Relaxed crystal structures

MoGa2 (Cmcm), relaxed in r2SCAN:
{"group": "Cmcm", "cell": {"a": 3.623, "b": 13.702, "c": 3.647}, "sites": [["Mo", "4c", 0, 0.0998, 0.25], ["Ga", "4c", 0, 0.4345, 0.25], ["Ga", "4c", 0, 0.7481, 0.25]]}

MoAl2 (Fddd), relaxed in r2SCAN:
{"group": "Fddd", "origin": 1, "cell": {"a": 8.272, "b": 4.92, "c": 8.95}, "sites": [["Mo", "8a", 0, 0, 0], ["Al", "16e", 0.3319, 0, 0]]}

TcAl2 (Cmcm), relaxed in r2SCAN:
{"group": "Cmcm", "cell": {"a": 3.328, "b": 13.025, "c": 3.96}, "sites": [["Tc", "4c", 0, 0.1001, 0.25], ["Al", "4c", 0, 0.4337, 0.25], ["Al", "4c", 0, 0.7542, 0.25]]}
